Relaxed surfaces of RbBaNb3Ta2O9 (P4mm)

Miller indices refer to the conventional cell with roughly a = 4.1 Å, c = 12.3 Å. A slab's termination, or an adsorbate's site, needn't be the most stable one. Unless it was free, the lattice is the bulk crystal's, which may come from another functional.

A (001) slab (1 Ba, 3 Nb, 9 O, 1 Rb and 2 Ta atoms), relaxed in r2SCAN with the first 9 atoms held:
16
Lattice="4.1422 0 0 0 4.1422 0 0 0 26.1826" pbc="T T F"
O 2.071 0 6.696
O 0 2.071 6.696
Ta 0 0 6.832
Nb 2.071 0 8.788
Nb 0 2.071 8.788
O 2.071 2.071 8.84
Ta 0 0 10.855
O 2.071 0 10.954
O 0 2.071 10.954
O 0 0 12.898
Ba 2.071 2.071 13.012
O 2.071 0 14.901
O 0 2.071 14.901
Nb 0 0 15.072
O 0 0 16.887
Rb 2.071 2.071 17.156

A (001) slab with H added as an adsorbate (4 Ba, 1 H, 12 Nb, 36 O, 4 Rb and 8 Ta atoms), relaxed in r2SCAN with the first 28 atoms held:
65
Lattice="8.2843 0 0 0 8.2843 0 0 0 26.1826" pbc="T T F"
Rb 2.071 2.071 6.504
Rb 6.213 2.071 6.504
Rb 2.071 6.213 6.504
Rb 6.213 6.213 6.504
O 0 0 6.776
O 4.142 0 6.776
O 0 4.142 6.776
O 4.142 4.142 6.776
Nb 0 0 8.592
Nb 4.142 0 8.592
Nb 0 4.142 8.592
Nb 4.142 4.142 8.592
O 2.071 0 8.762
O 6.213 0 8.762
O 0 2.071 8.762
O 4.142 2.071 8.762
O 2.071 4.142 8.762
O 6.213 4.142 8.762
O 0 6.213 8.762
O 4.142 6.213 8.762
O 0 0 10.742
O 4.142 0 10.742
Ba 2.071 2.071 10.688
Ba 6.213 2.071 10.688
O 0 4.142 10.742
O 4.142 4.142 10.742
Ba 2.071 6.213 10.688
Ba 6.213 6.213 10.688
O 2.073 0 12.715
O 6.214 0 12.716
O 0.002 2.071 12.715
O 4.144 2.071 12.73
O 2.072 4.142 12.73
O 6.215 4.142 12.73
O 0.002 6.213 12.715
O 4.144 6.213 12.73
Ta 0.002 0 12.793
Ta 4.143 0 12.792
Ta 0.001 4.142 12.792
Ta 4.144 4.142 12.792
O 2.072 2.07 14.826
O 6.216 2.07 14.826
O 2.072 6.214 14.826
O 6.216 6.214 14.826
Nb 2.077 0 14.872
Nb 6.212 0 14.874
Nb 0.002 2.075 14.873
Nb 4.144 2.069 14.899
Nb 2.071 4.142 14.899
Nb 6.217 4.142 14.899
Nb 0.002 6.21 14.873
Nb 4.144 6.215 14.899
Ta 4.144 0 16.865
Ta 0.002 4.142 16.865
Ta 4.144 4.142 16.857
Ta 0.002 0 16.988
O 2.082 0 16.962
O 6.206 0 16.964
O 0.002 2.08 16.963
O 4.144 2.071 16.984
O 2.073 4.142 16.984
O 6.216 4.142 16.984
O 0.002 6.205 16.963
O 4.144 6.213 16.984
H 0.004 0 18.783

A (001) slab with S added as an adsorbate (4 Ba, 12 Nb, 36 O, 4 Rb, 1 S and 8 Ta atoms), relaxed in r2SCAN with the first 28 atoms held:
65
Lattice="8.2843 0 0 0 8.2843 0 0 0 26.1826" pbc="T T F"
Rb 2.071 2.071 6.504
Rb 6.213 2.071 6.504
Rb 2.071 6.213 6.504
Rb 6.213 6.213 6.504
O 0 0 6.776
O 4.142 0 6.776
O 0 4.142 6.776
O 4.142 4.142 6.776
Nb 0 0 8.592
Nb 4.142 0 8.592
Nb 0 4.142 8.592
Nb 4.142 4.142 8.592
O 2.071 0 8.762
O 6.213 0 8.762
O 0 2.071 8.762
O 4.142 2.071 8.762
O 2.071 4.142 8.762
O 6.213 4.142 8.762
O 0 6.213 8.762
O 4.142 6.213 8.762
O 0 0 10.742
O 4.142 0 10.742
Ba 2.071 2.071 10.688
Ba 6.213 2.071 10.688
O 0 4.142 10.742
O 4.142 4.142 10.742
Ba 2.071 6.213 10.688
Ba 6.213 6.213 10.688
O 2.068 0.001 12.734
O 6.216 0.001 12.734
O 0 2.079 12.703
O 4.142 2.074 12.734
O 2.063 4.142 12.703
O 6.221 4.142 12.703
O 0 6.205 12.704
O 4.142 6.21 12.735
Ta 0 0 12.797
Ta 4.142 0 12.807
Ta 0 4.142 12.78
Ta 4.142 4.142 12.797
O 2.065 2.077 14.845
O 6.219 2.077 14.845
O 2.065 6.208 14.845
O 6.219 6.208 14.845
Nb 2.051 0 14.9
Nb 6.233 0 14.9
Nb 0 2.061 14.865
Nb 4.142 2.092 14.9
Nb 2.082 4.142 14.865
Nb 6.202 4.142 14.865
Nb 0 6.225 14.866
Nb 4.142 6.194 14.9
Ta 4.142 -0.001 16.85
Ta 0 0.001 16.867
O 0 2.095 16.94
O 2.048 4.142 16.94
Ta 4.142 4.141 16.867
O 6.236 4.142 16.94
O 0 6.191 16.94
O 2.065 0.001 16.985
O 6.22 0.001 16.985
O 4.142 2.078 16.985
O 4.142 6.207 16.986
Ta 0 4.141 17.37
S 0 4.143 19.542

A (001) slab (4 Ba, 12 Nb, 36 O, 4 Rb and 8 Ta atoms), relaxed in r2SCAN with the first 28 atoms held:
64
Lattice="8.2843 0 0 0 8.2843 0 0 0 26.1826" pbc="T T F"
Rb 2.071 2.071 6.504
Rb 6.213 2.071 6.504
Rb 2.071 6.213 6.504
Rb 6.213 6.213 6.504
O 0 0 6.776
O 4.142 0 6.776
O 0 4.142 6.776
O 4.142 4.142 6.776
Nb 0 0 8.592
Nb 4.142 0 8.592
Nb 0 4.142 8.592
Nb 4.142 4.142 8.592
O 2.071 0 8.762
O 6.213 0 8.762
O 0 2.071 8.762
O 4.142 2.071 8.762
O 2.071 4.142 8.762
O 6.213 4.142 8.762
O 0 6.213 8.762
O 4.142 6.213 8.762
O 0 0 10.742
O 4.142 0 10.742
Ba 2.071 2.071 10.688
Ba 6.213 2.071 10.688
O 0 4.142 10.742
O 4.142 4.142 10.742
Ba 2.071 6.213 10.688
Ba 6.213 6.213 10.688
O 2.071 0 12.727
O 6.213 0 12.727
O 0 2.071 12.727
O 4.142 2.071 12.727
O 2.071 4.142 12.727
O 6.213 4.142 12.727
O 0 6.213 12.727
O 4.142 6.213 12.727
Ta 0 0 12.791
Ta 4.142 0 12.791
Ta 0 4.142 12.791
Ta 4.142 4.142 12.791
O 2.071 2.071 14.828
O 6.213 2.071 14.828
O 2.071 6.214 14.828
O 6.213 6.214 14.828
Nb 2.071 0 14.887
Nb 6.213 0 14.887
Nb 0 2.071 14.887
Nb 4.142 2.071 14.887
Nb 2.071 4.142 14.887
Nb 6.213 4.142 14.887
Nb 0 6.214 14.886
Nb 4.142 6.214 14.886
Ta 0 0 16.841
Ta 0 4.143 16.841
Ta 4.142 4.142 16.841
Ta 4.142 8.283 16.841
O 2.071 -0.001 16.979
O 6.213 -0.001 16.979
O 0 2.072 16.98
O 4.142 2.071 16.98
O 2.071 4.144 16.979
O 6.213 4.144 16.979
O 0 6.213 16.978
O 4.142 6.213 16.979
